Relaxed surfaces of Al3GaN4 (Pmn21)

Miller indices refer to the conventional cell with roughly a = 6.2 Å, b = 5.4 Å, c = 5.0 Å. A slab's termination, or an adsorbate's site, needn't be the most stable one. Unless it was free, the lattice is the bulk crystal's, which may come from another functional.

A (010) slab (12 Al, 4 Ga and 16 N atoms), relaxed in r2SCAN:
32
Lattice="5.0391 0 0 0 6.2473 0 0 0 22.9735" pbc="T T F"
N 4.458 0 7.029
N 4.39 3.124 7.059
Ga 2.663 0 7.236
Al 2.642 3.124 7.25
Al 5.006 1.571 7.799
Al 5.006 4.676 7.799
N 1.863 1.593 7.892
N 1.863 4.655 7.892
N 4.409 1.529 9.666
Al 2.523 1.561 9.725
Al 2.523 4.686 9.725
N 4.409 4.718 9.666
N 1.887 0 10.539
Al 5.026 0 10.552
N 1.956 3.124 10.596
Ga 5.024 3.124 10.565
Ga 2.505 0 12.409
N 4.476 0 12.378
Al 2.507 3.124 12.421
N 4.406 3.124 12.435
Al 0.003 1.562 13.249
Al 0.003 4.685 13.249
N 1.89 1.595 13.308
N 1.89 4.653 13.308
N 4.383 1.531 15.081
N 4.383 4.716 15.081
Al 2.486 1.552 15.174
Al 2.486 4.695 15.174
Al 0.123 0 15.724
Ga 0.143 3.124 15.738
N 1.87 0 15.915
N 1.939 3.124 15.944

A (100) slab (12 Al, 4 Ga and 16 N atoms), relaxed in r2SCAN with the first 16 atoms held:
32
Lattice="5.0391 0 0 0 5.4099 0 0 0 24.9078" pbc="T T F"
Ga 2.523 0.898 10.094
N 4.488 0.893 10.094
Al 0.002 4.498 10.094
N 1.898 4.462 10.094
N 4.417 3.587 11.62
Al 0.001 1.807 11.655
N 1.897 1.822 11.69
Al 2.521 3.603 11.656
Al 2.521 0.912 13.217
N 4.418 0.948 13.217
Ga 0.004 4.512 13.217
N 1.968 4.517 13.217
N 1.897 1.822 14.744
Al 0.001 1.807 14.78
Al 2.521 3.603 14.778
N 4.417 3.587 14.814
N 4.379 0.945 6.989
N 1.918 4.524 6.995
Al 2.615 0.76 7.155
Ga 0.1 4.68 7.154
N 1.881 1.83 8.477
Al 5.027 1.819 8.489
Al 2.507 3.597 8.487
N 4.4 3.586 8.554
Ga 2.51 0.884 16.391
N 4.473 0.887 16.353
N 1.885 4.462 16.356
Al 5.024 4.5 16.393
Al 0.097 1.964 17.713
Al 2.615 3.425 17.712
N 1.86 1.813 17.937
N 4.381 3.582 17.866

A (110) slab (18 Al, 6 Ga and 24 N atoms), relaxed in r2SCAN:
48
Lattice="5.0391 0 0 0 8.2641 0 0 0 25.5223" pbc="T T F"
N 1.92 1.741 6.99
Ga 0.111 1.61 7.177
N 4.376 8.208 7.341
Al 2.613 0.166 7.486
N 1.866 4.711 8.053
Al 2.486 3.001 8.232
Al 0.11 4.643 8.24
N 4.389 2.973 8.321
N 1.883 7.62 8.982
Al 5.031 7.631 8.973
Al 2.502 5.872 9.311
N 4.394 5.903 9.333
Al 5.039 2.334 10.047
N 1.895 2.393 10.002
Ga 2.514 0.59 10.384
N 4.484 0.562 10.368
Ga 0.007 5.318 11.099
N 1.965 5.326 11.075
Al 2.51 3.539 11.364
N 4.411 3.497 11.39
N 1.891 8.248 12.123
Al 5.035 8.261 12.084
Al 2.516 6.5 12.435
N 4.412 6.523 12.475
N 1.892 2.921 13.048
Al 5.035 2.944 13.088
Al 2.516 1.183 13.438
N 4.411 1.196 13.399
N 1.892 5.947 14.133
Al 5.029 5.905 14.158
Ga 2.526 4.126 14.424
N 4.484 4.118 14.448
Ga 5.033 0.59 15.138
N 1.964 0.618 15.154
Al 2.519 7.11 15.476
N 4.415 7.051 15.521
N 1.875 3.541 16.19
Al 5.022 3.573 16.211
Al 2.512 1.813 16.549
N 4.402 1.824 16.54
N 1.869 6.472 17.202
Al 2.629 4.801 17.282
Al 5.006 6.443 17.291
N 4.386 4.734 17.469
Al 0.094 1.014 18.036
N 1.857 1.236 18.181
Ga 2.631 7.835 18.345
N 4.439 7.703 18.532

A (120) slab (30 Al, 10 Ga and 40 N atoms), relaxed in r2SCAN:
80
Lattice="5.0391 0 0 0 13.6155 0 0 0 25.9186" pbc="T T F"
N 4.378 1.099 6.985
Al 2.619 1.242 7.16
N 1.855 2.857 7.2
Al 0.089 2.681 7.348
N 4.379 6.436 7.592
Al 2.616 6.6 7.795
N 1.917 8.252 7.838
Ga 0.098 8.078 7.976
N 4.453 11.816 8.245
Al 5.008 13.564 8.293
N 1.872 0.024 8.355
Ga 2.647 11.907 8.434
Al 2.506 3.613 8.755
N 4.401 3.625 8.769
N 1.884 5.37 8.974
Al 5.029 5.378 8.967
Al 2.507 8.984 9.431
N 4.398 8.985 9.503
Al 5.024 10.757 9.626
N 1.874 10.732 9.703
N 4.416 0.68 10.023
Al 2.518 0.739 10.057
N 1.964 2.53 10.255
Ga 5.034 2.506 10.269
Ga 2.52 6.103 10.697
N 4.487 6.086 10.671
N 1.893 7.939 10.912
Al 5.034 7.884 10.921
Al 2.518 11.46 11.341
N 4.411 11.476 11.293
N 1.893 13.24 11.443
Al 5.029 13.249 11.464
Al 2.516 3.236 11.915
N 4.412 3.248 11.954
Al 5.035 5.02 12.126
N 1.893 4.996 12.163
Al 2.515 8.601 12.559
N 4.41 8.557 12.565
N 1.961 10.394 12.789
Ga 5.036 10.391 12.771
Ga 2.516 0.358 13.147
N 4.481 0.355 13.13
Al 5.034 2.148 13.359
N 1.89 2.192 13.354
Al 2.516 5.729 13.792
N 4.412 5.753 13.756
N 1.892 7.501 13.964
Al 5.036 7.513 14.004
Al 2.509 11.116 14.454
N 4.412 11.124 14.476
N 1.892 12.888 14.626
Al 5.038 12.905 14.578
N 4.412 2.81 15.007
Al 2.514 2.865 14.997
Ga 0 4.646 15.221
N 1.967 4.663 15.247
Ga 2.514 8.243 15.65
N 4.484 8.219 15.664
Al 5.038 10.01 15.861
N 1.896 10.069 15.896
N 4.394 0.017 16.216
Al 2.504 13.607 16.293
N 1.879 1.764 16.416
Al 5.027 1.765 16.487
N 4.404 5.379 16.945
Al 2.51 5.371 16.952
N 1.882 7.124 17.15
Al 5.026 7.136 17.163
Ga 0.127 12.457 17.484
N 4.391 10.725 17.564
Al 2.489 10.801 17.625
N 1.934 12.548 17.674
Ga 2.618 2.671 17.942
N 4.437 2.497 18.08
Al 0.096 4.149 18.123
N 1.86 4.313 18.327
Al 2.608 8.068 18.57
N 4.374 7.892 18.718
Al 0.099 9.507 18.758
N 1.858 9.65 18.933
